Relaxed structures from a DFT study of Ga on Al's site at the 1/2⟨110⟩ edge dislocation in Al (Fm-3m)

They can include metastable forms and reference structures, such as a clean host or a free molecule. Learned potentials proposed many of the starting structures, and made any amorphous part.

The defect in the dipole's cell (Al743Ga), relaxed in PBEsol with the first 504 atoms held:
744
Lattice="44.2214 0 0 0.0733 27.8419 2.4589 0 0 9.8355" pbc="T T T"
Al 5.705 1.381 0.748
Al 17.616 1.38 0.744
Al 8.663 1.494 0.717
Al 11.652 1.538 0.703
Al 14.649 1.497 0.713
Al 29.39 0.795 0.841
Al 26.454 0.918 0.82
Al 23.516 1.069 0.798
Al 44.054 1.094 0.795
Al 2.763 1.239 0.775
Al 20.571 1.227 0.774
Al 29.549 7.71 0.784
Al 32.38 7.662 0.786
Al 35.214 7.672 0.785
Al 38.047 7.735 0.78
Al 26.724 7.805 0.781
Al 40.875 7.838 0.775
Al 23.913 7.932 0.781
Al 43.688 7.966 0.775
Al 2.254 8.104 0.787
Al 21.132 8.079 0.795
Al 18.395 8.247 0.841
Al 4.997 8.258 0.827
Al 7.69 8.405 0.917
Al 15.707 8.394 0.939
Al 10.361 8.413 1.019
Al 13.035 8.398 1.031
Al 7.086 3.719 1.524
Al 16.238 3.718 1.517
Al 10.112 3.793 1.476
Al 13.195 3.79 1.47
Al 33.798 3.027 1.644
Al 27.994 3.139 1.628
Al 30.898 3.052 1.641
Al 36.697 3.073 1.636
Al 39.597 3.172 1.621
Al 25.085 3.265 1.61
Al 42.499 3.298 1.605
Al 1.188 3.435 1.587
Al 22.164 3.411 1.589
Al 4.118 3.578 1.564
Al 19.221 3.568 1.561
Al 30.992 10.008 1.591
Al 28.193 10.083 1.593
Al 25.406 10.202 1.598
Al 0.751 10.38 1.605
Al 22.637 10.352 1.61
Al 3.505 10.539 1.625
Al 19.889 10.521 1.634
Al 25.61 17.272 1.602
Al 22.864 17.443 1.628
Al 20.097 17.596 1.641
Al 6.101 17.719 1.649
Al 17.312 17.719 1.646
Al 8.904 17.8 1.65
Al 11.71 17.828 1.65
Al 14.514 17.8 1.649
Al 6.241 10.697 1.658
Al 17.155 10.689 1.668
Al 8.977 10.79 1.696
Al 11.7 10.8 1.716
Al 14.421 10.78 1.704
Al 11.655 6.036 2.095
Al 8.524 6.027 2.199
Al 14.783 6.018 2.173
Al 5.454 5.922 2.335
Al 17.883 5.912 2.322
Al 32.364 5.342 2.441
Al 29.497 5.393 2.436
Al 35.23 5.352 2.439
Al 38.097 5.42 2.431
Al 26.625 5.492 2.425
Al 40.967 5.527 2.42
Al 23.745 5.62 2.411
Al 43.842 5.652 2.407
Al 2.512 5.784 2.388
Al 20.845 5.761 2.386
Al 26.855 12.482 2.41
Al 24.095 12.63 2.425
Al 21.346 12.799 2.448
Al 24.37 19.717 2.442
Al 22.008 26.727 2.445
Al 4.394 26.88 2.424
Al 19.069 26.879 2.423
Al 7.321 27.003 2.404
Al 16.133 27.007 2.401
Al 4.802 12.976 2.467
Al 18.598 12.964 2.473
Al 7.563 13.094 2.491
Al 10.326 13.146 2.512
Al 13.083 13.143 2.515
Al 15.841 13.085 2.497
Al 21.592 19.866 2.459
Al 18.784 19.995 2.46
Al 7.463 20.091 2.46
Al 10.297 20.148 2.455
Al 13.13 20.15 2.454
Al 15.961 20.096 2.456
Al 27.911 26.417 2.5
Al 24.955 26.569 2.469
Al 22.045 1.147 3.245
Al 1.297 1.166 3.244
Al 4.233 1.311 3.221
Al 19.095 1.305 3.219
Al 7.181 1.444 3.191
Al 16.135 1.446 3.186
Al 10.153 1.526 3.166
Al 13.155 1.528 3.164
Al 30.964 7.679 3.245
Al 33.797 7.66 3.245
Al 36.631 7.697 3.241
Al 28.135 7.753 3.241
Al 39.463 7.782 3.236
Al 25.316 7.866 3.239
Al 42.284 7.9 3.233
Al 0.865 8.034 3.237
Al 22.517 8.003 3.244
Al 25.527 14.91 3.235
Al 30.859 0.752 3.307
Al 27.922 0.852 3.29
Al 24.986 0.992 3.268
Al 3.632 8.179 3.261
Al 19.757 8.16 3.271
Al 6.349 8.34 3.325
Al 17.047 8.333 3.343
Al 22.78 15.08 3.26
Al 20.027 15.244 3.281
Al 6.145 15.385 3.292
Al 17.263 15.379 3.293
Al 8.927 15.467 3.3
Al 11.709 15.494 3.305
Al 14.488 15.464 3.302
Al 26.151 21.96 3.344
Al 23.22 22.108 3.301
Al 20.329 22.245 3.282
Al 5.983 22.359 3.272
Al 8.851 22.444 3.263
Al 14.583 22.448 3.261
Al 17.453 22.364 3.269
Al 11.717 22.477 3.258
Al 9.027 8.428 3.433
Al 11.697 8.394 3.499
Al 14.37 8.41 3.452
Al 11.652 3.796 3.923
Al 2.65 3.506 4.036
Al 20.697 3.488 4.035
Al 17.735 3.647 4
Al 5.596 3.651 4.005
Al 8.59 3.769 3.958
Al 14.726 3.768 3.95
Al 32.348 3.03 4.102
Al 35.247 3.042 4.1
Al 29.447 3.089 4.094
Al 38.147 3.118 4.088
Al 26.541 3.199 4.078
Al 41.047 3.233 4.072
Al 23.627 3.337 4.059
Al 43.952 3.366 4.055
Al 29.592 10.04 4.051
Al 26.798 10.138 4.054
Al 24.019 10.274 4.062
Al 21.261 10.434 4.079
Al 2.13 10.458 4.072
Al 4.874 10.62 4.099
Al 18.521 10.609 4.109
Al 15.787 10.747 4.146
Al 7.609 10.757 4.136
Al 24.239 17.359 4.075
Al 21.483 17.522 4.095
Al 18.706 17.662 4.103
Al 7.502 17.765 4.108
Al 10.307 17.821 4.109
Al 13.113 17.821 4.108
Al 15.914 17.766 4.107
Al 24.828 24.307 4.126
Al 21.895 24.46 4.102
Al 4.472 24.598 4.084
Al 18.979 24.6 4.082
Al 7.372 24.71 4.068
Al 16.072 24.715 4.065
Al 10.271 24.779 4.057
Al 13.17 24.782 4.056
Al 10.341 10.801 4.169
Al 13.059 10.794 4.173
Al 10.096 6.039 4.586
Al 13.213 6.032 4.57
Al 6.968 5.985 4.738
Al 16.353 5.978 4.715
Al 19.376 5.836 4.822
Al 3.973 5.853 4.828
Al 11.724 27.094 4.846
Al 33.797 5.339 4.899
Al 28.062 5.438 4.89
Al 30.931 5.361 4.898
Al 36.663 5.38 4.894
Al 39.532 5.47 4.885
Al 25.187 5.554 4.878
Al 42.403 5.588 4.873
Al 1.063 5.718 4.858
Al 22.299 5.689 4.859
Al 28.239 12.423 4.863
Al 25.473 12.552 4.875
Al 22.72 12.714 4.894
Al 3.424 12.899 4.914
Al 19.973 12.884 4.919
Al 6.181 13.042 4.938
Al 17.221 13.032 4.944
Al 25.742 19.634 4.881
Al 22.986 19.793 4.912
Al 20.191 19.933 4.919
Al 6.047 20.046 4.921
Al 17.374 20.05 4.917
Al 8.88 20.126 4.916
Al 14.546 20.129 4.914
Al 11.713 20.156 4.913
Al 26.432 26.49 4.943
Al 23.481 26.648 4.915
Al 2.931 26.811 4.892
Al 20.538 26.804 4.893
Al 5.857 26.946 4.872
Al 17.601 26.947 4.871
Al 8.787 27.05 4.854
Al 14.664 27.054 4.852
Al 8.945 13.128 4.961
Al 14.462 13.121 4.967
Al 11.705 13.151 4.976
Al 8.663 1.494 5.635
Al 11.652 1.538 5.621
Al 14.649 1.497 5.631
Al 26.454 0.919 5.738
Al 23.516 1.069 5.716
Al 44.054 1.094 5.713
Al 2.763 1.239 5.692
Al 20.571 1.227 5.692
Al 5.705 1.381 5.666
Al 17.616 1.38 5.662
Al 29.549 7.71 5.702
Al 32.38 7.662 5.704
Al 35.214 7.672 5.702
Al 38.047 7.735 5.698
Al 26.724 7.805 5.698
Al 40.875 7.838 5.693
Al 23.913 7.932 5.698
Al 43.688 7.966 5.693
Al 2.254 8.104 5.704
Al 21.132 8.079 5.712
Al 4.997 8.258 5.745
Al 26.903 14.833 5.681
Al 24.154 14.994 5.707
Al 21.405 15.164 5.73
Al 4.758 15.325 5.746
Al 18.647 15.317 5.747
Al 21.772 22.178 5.749
Al 18.89 22.308 5.734
Al 7.418 22.407 5.726
Al 16.018 22.412 5.723
Al 10.284 22.468 5.719
Al 13.15 22.47 5.718
Al 29.39 0.795 5.759
Al 18.395 8.247 5.759
Al 7.69 8.405 5.835
Al 7.536 15.433 5.756
Al 15.876 15.428 5.757
Al 10.318 15.488 5.762
Al 13.099 15.486 5.763
Al 24.678 22.036 5.776
Al 10.361 8.413 5.937
Al 13.035 8.397 5.948
Al 15.707 8.394 5.856
Al 7.086 3.719 6.442
Al 16.238 3.718 6.435
Al 10.112 3.792 6.393
Al 13.195 3.789 6.388
Al 27.994 3.139 6.546
Al 39.597 3.172 6.539
Al 25.085 3.265 6.528
Al 42.499 3.298 6.522
Al 1.188 3.435 6.505
Al 22.164 3.411 6.507
Al 4.118 3.578 6.481
Al 19.221 3.568 6.479
Al 30.992 10.008 6.509
Al 28.193 10.083 6.511
Al 25.406 10.202 6.516
Al 0.751 10.38 6.522
Al 22.637 10.352 6.528
Al 3.505 10.539 6.543
Al 25.61 17.272 6.52
Al 22.864 17.443 6.545
Al 20.435 24.532 6.55
Al 5.922 24.658 6.534
Al 17.525 24.662 6.532
Al 8.822 24.752 6.52
Al 11.72 24.79 6.514
Al 14.621 24.756 6.518
Al 33.798 3.027 6.561
Al 30.898 3.052 6.558
Al 36.697 3.073 6.554
Al 19.889 10.521 6.552
Al 6.241 10.697 6.576
Al 17.155 10.689 6.586
Al 8.977 10.79 6.614
Al 11.7 10.8 6.634
Al 14.421 10.78 6.622
Al 20.097 17.596 6.559
Al 6.101 17.719 6.567
Al 17.312 17.719 6.564
Al 8.904 17.8 6.567
Al 11.71 17.828 6.567
Al 14.514 17.8 6.566
Al 26.307 24.227 6.601
Al 23.359 24.385 6.572
Al 11.655 6.036 7.013
Al 8.525 6.027 7.116
Al 14.782 6.018 7.09
Al 17.883 5.912 7.24
Al 38.097 5.42 7.349
Al 26.625 5.492 7.343
Al 40.967 5.527 7.338
Al 23.745 5.62 7.328
Al 43.842 5.652 7.325
Al 2.512 5.784 7.306
Al 20.845 5.761 7.304
Al 5.454 5.922 7.253
Al 26.855 12.481 7.327
Al 24.095 12.63 7.343
Al 4.394 26.88 7.342
Al 19.069 26.879 7.341
Al 7.321 27.003 7.321
Al 16.133 27.007 7.319
Al 10.255 27.081 7.307
Al 13.195 27.084 7.307
Al 32.364 5.342 7.358
Al 29.497 5.393 7.354
Al 35.23 5.352 7.356
Al 21.346 12.799 7.365
Al 4.802 12.976 7.385
Al 18.598 12.964 7.391
Al 7.563 13.094 7.408
Al 10.326 13.146 7.43
Al 13.083 13.143 7.433
Al 15.841 13.085 7.415
Al 24.37 19.717 7.36
Al 21.592 19.866 7.376
Al 18.784 19.995 7.377
Al 7.463 20.091 7.377
Al 10.297 20.148 7.373
Al 13.13 20.15 7.372
Al 15.961 20.096 7.374
Al 27.911 26.417 7.418
Al 24.955 26.569 7.387
Al 22.008 26.727 7.363
Al 4.233 1.311 8.139
Al 19.095 1.305 8.136
Al 7.181 1.444 8.108
Al 16.135 1.446 8.104
Al 10.153 1.526 8.083
Al 13.154 1.528 8.081
Al 30.859 0.752 8.224
Al 27.922 0.852 8.207
Al 24.986 0.992 8.185
Al 22.045 1.147 8.163
Al 1.297 1.166 8.161
Al 30.964 7.68 8.162
Al 33.797 7.66 8.162
Al 36.631 7.697 8.159
Al 28.135 7.753 8.158
Al 39.463 7.782 8.153
Al 25.316 7.866 8.156
Al 42.284 7.9 8.15
Al 0.865 8.034 8.155
Al 22.518 8.003 8.161
Al 3.632 8.179 8.178
Al 19.757 8.159 8.188
Al 6.349 8.34 8.242
Al 25.527 14.91 8.153
Al 22.78 15.08 8.178
Al 20.027 15.244 8.198
Al 6.145 15.385 8.21
Al 17.263 15.379 8.211
Al 8.927 15.467 8.218
Al 11.709 15.494 8.223
Al 14.488 15.464 8.22
Al 23.22 22.108 8.219
Al 20.329 22.245 8.2
Al 5.983 22.359 8.19
Al 8.851 22.444 8.18
Al 14.583 22.448 8.178
Al 17.453 22.364 8.187
Al 11.717 22.477 8.176
Al 17.047 8.334 8.26
Al 26.151 21.96 8.262
Al 9.026 8.428 8.35
Al 11.697 8.394 8.416
Al 14.37 8.41 8.369
Al 11.652 3.796 8.841
Al 17.735 3.647 8.917
Al 5.597 3.651 8.922
Al 8.59 3.769 8.875
Al 14.726 3.768 8.867
Al 32.348 3.03 9.02
Al 35.247 3.042 9.017
Al 29.447 3.089 9.011
Al 38.147 3.118 9.005
Al 26.541 3.199 8.996
Al 41.047 3.233 8.989
Al 23.627 3.337 8.976
Al 43.952 3.366 8.972
Al 2.649 3.506 8.953
Al 20.697 3.488 8.953
Al 29.592 10.04 8.968
Al 26.798 10.138 8.971
Al 24.019 10.274 8.979
Al 21.261 10.434 8.996
Al 2.13 10.458 8.99
Al 4.874 10.62 9.017
Al 18.522 10.609 9.026
Al 24.239 17.359 8.993
Al 21.483 17.522 9.012
Al 18.706 17.662 9.021
Al 7.502 17.765 9.025
Al 10.307 17.821 9.026
Al 13.113 17.821 9.025
Al 15.914 17.766 9.024
Al 24.828 24.307 9.044
Al 21.895 24.46 9.019
Al 4.472 24.598 9.001
Al 18.979 24.6 8.999
Al 7.372 24.71 8.985
Al 16.072 24.715 8.983
Al 10.271 24.779 8.975
Al 13.17 24.782 8.974
Al 15.787 10.747 9.063
Al 7.609 10.757 9.053
Al 10.341 10.801 9.086
Al 13.059 10.794 9.09
Al 10.095 6.039 9.503
Al 13.213 6.032 9.488
Al 16.352 5.978 9.631
Al 19.376 5.836 9.739
Al 3.973 5.853 9.745
Al 6.968 5.985 9.654
Al 33.797 5.339 9.816
Al 28.062 5.438 9.807
Al 30.931 5.361 9.815
Al 36.663 5.38 9.811
Al 39.532 5.47 9.802
Al 25.187 5.554 9.795
Al 42.403 5.588 9.79
Al 1.063 5.718 9.775
Al 22.299 5.689 9.777
Al 28.239 12.423 9.78
Al 25.473 12.552 9.792
Al 22.72 12.714 9.812
Al 3.424 12.899 9.832
Al 19.973 12.884 9.837
Al 25.742 19.634 9.798
Al 22.986 19.793 9.829
Al 20.191 19.933 9.836
Al 6.047 20.046 9.838
Al 17.374 20.05 9.834
Al 8.88 20.126 9.833
Al 14.546 20.129 9.831
Al 11.713 20.156 9.83
Al 23.481 26.648 9.833
Al 2.931 26.811 9.81
Al 20.538 26.804 9.81
Al 5.857 26.946 9.79
Al 17.601 26.948 9.788
Al 8.787 27.05 9.771
Al 11.724 27.094 9.764
Al 14.664 27.054 9.77
Al 6.181 13.042 9.855
Al 17.221 13.032 9.861
Al 8.945 13.128 9.878
Al 14.462 13.122 9.884
Al 11.705 13.151 9.893
Al 26.432 26.49 9.86
Al 26.903 14.833 10.599
Al 24.154 14.994 10.624
Al 21.405 15.164 10.648
Al 7.418 22.407 10.643
Al 16.018 22.412 10.64
Al 10.284 22.468 10.636
Al 13.15 22.47 10.635
Al 4.758 15.325 10.664
Al 18.647 15.317 10.664
Al 7.536 15.433 10.673
Al 15.876 15.428 10.674
Al 10.318 15.488 10.68
Al 13.099 15.486 10.681
Al 24.677 22.036 10.693
Al 21.772 22.178 10.667
Al 18.89 22.308 10.651
Al 17.525 24.662 11.449
Al 8.822 24.751 11.437
Al 11.72 24.79 11.431
Al 14.621 24.756 11.435
Al 26.307 24.227 11.519
Al 23.359 24.385 11.489
Al 20.435 24.532 11.468
Al 5.922 24.658 11.452
Al 10.255 27.081 12.225
Al 13.195 27.084 12.224
Al 35.269 0.741 0.848
Al 38.201 0.826 0.834
Al 41.128 0.951 0.814
Al 32.329 0.728 0.852
Al 31.079 17.031 1.531
Al 33.8 17.02 1.523
Al 36.523 17.024 1.548
Al 33.796 9.987 1.591
Al 36.602 10.023 1.591
Al 39.406 10.108 1.592
Al 42.198 10.233 1.595
Al 28.345 17.11 1.566
Al 39.258 17.121 1.587
Al 41.994 17.298 1.619
Al 0.529 17.454 1.637
Al 3.306 17.599 1.646
Al 32.462 19.422 2.201
Al 35.146 19.406 2.221
Al 29.788 19.413 2.286
Ga 37.808 19.433 2.333
Al 32.405 12.327 2.394
Al 35.186 12.331 2.396
Al 29.627 12.377 2.4
Al 37.968 12.388 2.404
Al 40.746 12.505 2.414
Al 43.511 12.657 2.426
Al 2.047 12.819 2.445
Al 27.101 19.546 2.389
Al 40.494 19.575 2.422
Al 1.468 26.739 2.443
Al 43.247 19.729 2.457
Al 1.817 19.867 2.466
Al 4.633 19.992 2.464
Al 30.879 26.31 2.529
Al 33.877 26.281 2.535
Al 36.864 26.332 2.518
Al 39.818 26.449 2.488
Al 42.759 26.593 2.463
Al 31.041 14.689 3.188
Al 33.798 14.667 3.182
Al 36.557 14.689 3.2
Al 28.281 14.769 3.21
Al 39.321 14.781 3.226
Al 42.076 14.936 3.246
Al 33.799 0.724 3.311
Al 36.737 0.776 3.301
Al 39.665 0.885 3.283
Al 42.591 1.022 3.263
Al 0.611 15.098 3.266
Al 3.373 15.255 3.282
Al 41.544 21.977 3.324
Al 0.232 22.114 3.298
Al 3.112 22.243 3.283
Al 38.562 21.842 3.407
Al 29.194 21.825 3.462
Al 32.331 21.784 3.592
Al 35.427 21.786 3.565
Al 32.394 9.991 4.05
Al 35.199 9.999 4.049
Al 32.443 17.023 3.981
Al 35.163 17.019 3.99
Al 29.714 17.059 4.006
Al 37.894 17.059 4.033
Al 26.978 17.185 4.044
Al 38.005 10.059 4.05
Al 40.804 10.167 4.052
Al 43.588 10.305 4.058
Al 40.623 17.214 4.063
Al 43.37 17.377 4.088
Al 1.915 17.529 4.102
Al 4.702 17.663 4.107
Al 39.928 24.181 4.148
Al 42.872 24.325 4.119
Al 1.567 24.466 4.101
Al 30.81 24.041 4.213
Al 33.884 24.026 4.233
Al 27.795 24.149 4.163
Al 36.939 24.057 4.192
Al 31.124 19.408 4.693
Al 33.803 19.423 4.651
Al 36.476 19.391 4.734
Al 28.447 19.463 4.801
Al 31.016 12.345 4.855
Al 33.795 12.322 4.853
Al 36.577 12.355 4.859
Al 39.358 12.442 4.868
Al 42.13 12.579 4.878
Al 0.669 12.738 4.894
Al 39.155 19.486 4.858
Al 41.871 19.656 4.902
Al 0.42 19.799 4.923
Al 3.224 19.931 4.925
Al 41.291 26.521 4.933
Al 44.225 26.666 4.911
Al 32.374 26.286 4.994
Al 35.376 26.297 4.988
Al 29.391 26.355 4.975
Al 38.344 26.385 4.963
Al 32.42 14.671 5.64
Al 35.177 14.674 5.647
Al 41.128 0.951 5.732
Al 29.661 14.72 5.657
Al 37.939 14.731 5.673
Al 40.7 14.857 5.695
Al 43.454 15.017 5.716
Al 1.991 15.178 5.734
Al 1.674 22.179 5.749
Al 4.548 22.303 5.736
Al 32.329 0.728 5.769
Al 35.269 0.741 5.766
Al 38.201 0.825 5.752
Al 27.652 21.884 5.849
Al 40.074 21.909 5.812
Al 43.006 22.047 5.767
Al 37.019 21.796 5.937
Al 30.768 21.792 6.002
Al 33.883 21.779 6.059
Al 31.079 17.031 6.449
Al 33.799 17.017 6.44
Al 33.796 9.988 6.508
Al 36.602 10.023 6.508
Al 39.406 10.109 6.51
Al 42.198 10.234 6.512
Al 36.523 17.031 6.47
Al 28.344 17.11 6.484
Al 39.259 17.131 6.513
Al 41.995 17.297 6.536
Al 0.53 17.454 6.555
Al 3.307 17.599 6.564
Al 29.295 24.082 6.646
Al 38.442 24.11 6.626
Al 41.405 24.254 6.591
Al 0.111 24.397 6.569
Al 3.02 24.534 6.551
Al 32.344 24.025 6.689
Al 35.424 24.028 6.674
Al 32.457 19.421 7.118
Al 35.13 19.401 7.14
Al 29.785 19.413 7.203
Al 32.405 12.326 7.311
Al 35.186 12.332 7.314
Al 29.627 12.377 7.317
Al 37.968 12.391 7.322
Al 40.745 12.507 7.331
Al 43.511 12.657 7.344
Al 37.804 19.421 7.251
Al 27.1 19.546 7.307
Al 40.502 19.577 7.342
Al 2.047 12.819 7.362
Al 43.25 19.729 7.375
Al 1.818 19.867 7.384
Al 4.634 19.992 7.382
Al 30.879 26.31 7.447
Al 36.864 26.332 7.436
Al 39.819 26.45 7.406
Al 42.759 26.594 7.38
Al 1.468 26.739 7.36
Al 33.878 26.28 7.452
Al 31.04 14.688 8.105
Al 33.797 14.664 8.099
Al 36.557 14.693 8.119
Al 28.28 14.768 8.128
Al 39.321 14.787 8.144
Al 33.799 0.724 8.228
Al 36.736 0.777 8.219
Al 39.665 0.885 8.2
Al 42.591 1.022 8.181
Al 42.077 14.936 8.165
Al 0.611 15.098 8.184
Al 3.373 15.255 8.199
Al 41.549 21.98 8.243
Al 0.232 22.114 8.216
Al 3.112 22.243 8.201
Al 38.566 21.841 8.323
Al 29.194 21.825 8.38
Al 32.331 21.783 8.512
Al 35.444 21.781 8.471
Al 32.439 17.02 8.9
Al 35.156 17.013 8.908
Al 29.711 17.058 8.923
Al 32.394 9.991 8.967
Al 35.199 9.998 8.967
Al 38.005 10.06 8.968
Al 40.804 10.167 8.969
Al 43.588 10.305 8.975
Al 37.89 17.072 8.951
Al 26.977 17.185 8.962
Al 40.625 17.215 8.983
Al 43.37 17.377 9.007
Al 1.916 17.529 9.019
Al 4.702 17.663 9.025
Al 42.872 24.327 9.038
Al 1.567 24.466 9.019
Al 30.81 24.041 9.131
Al 33.886 24.023 9.149
Al 27.794 24.149 9.081
Al 36.941 24.058 9.109
Al 39.928 24.18 9.066
Al 31.12 19.407 9.61
Al 33.793 19.419 9.576
Al 36.457 19.389 9.633
Al 28.446 19.463 9.719
Al 31.016 12.345 9.773
Al 33.795 12.321 9.771
Al 36.577 12.354 9.776
Al 39.359 12.442 9.785
Al 42.13 12.578 9.795
Al 0.669 12.738 9.812
Al 39.14 19.496 9.762
Al 41.864 19.655 9.823
Al 0.418 19.799 9.84
Al 3.223 19.931 9.843
Al 44.225 26.667 9.829
Al 32.375 26.285 9.911
Al 35.376 26.297 9.906
Al 29.392 26.355 9.893
Al 38.343 26.385 9.881
Al 41.29 26.521 9.851
Al 29.661 14.72 10.575
Al 32.419 14.671 10.559
Al 35.175 14.672 10.565
Al 37.939 14.724 10.589
Al 40.7 14.855 10.612
Al 43.455 15.017 10.634
Al 1.991 15.178 10.652
Al 40.076 21.911 10.729
Al 43.006 22.047 10.686
Al 1.674 22.179 10.667
Al 4.548 22.303 10.654
Al 27.652 21.885 10.767
Al 30.768 21.793 10.92
Al 37.007 21.798 10.853
Al 33.888 21.78 10.973
Al 38.44 24.106 11.547
Al 41.405 24.254 11.509
Al 0.111 24.397 11.486
Al 3.02 24.534 11.469
Al 32.345 24.025 11.606
Al 35.421 24.031 11.593
Al 29.295 24.082 11.564
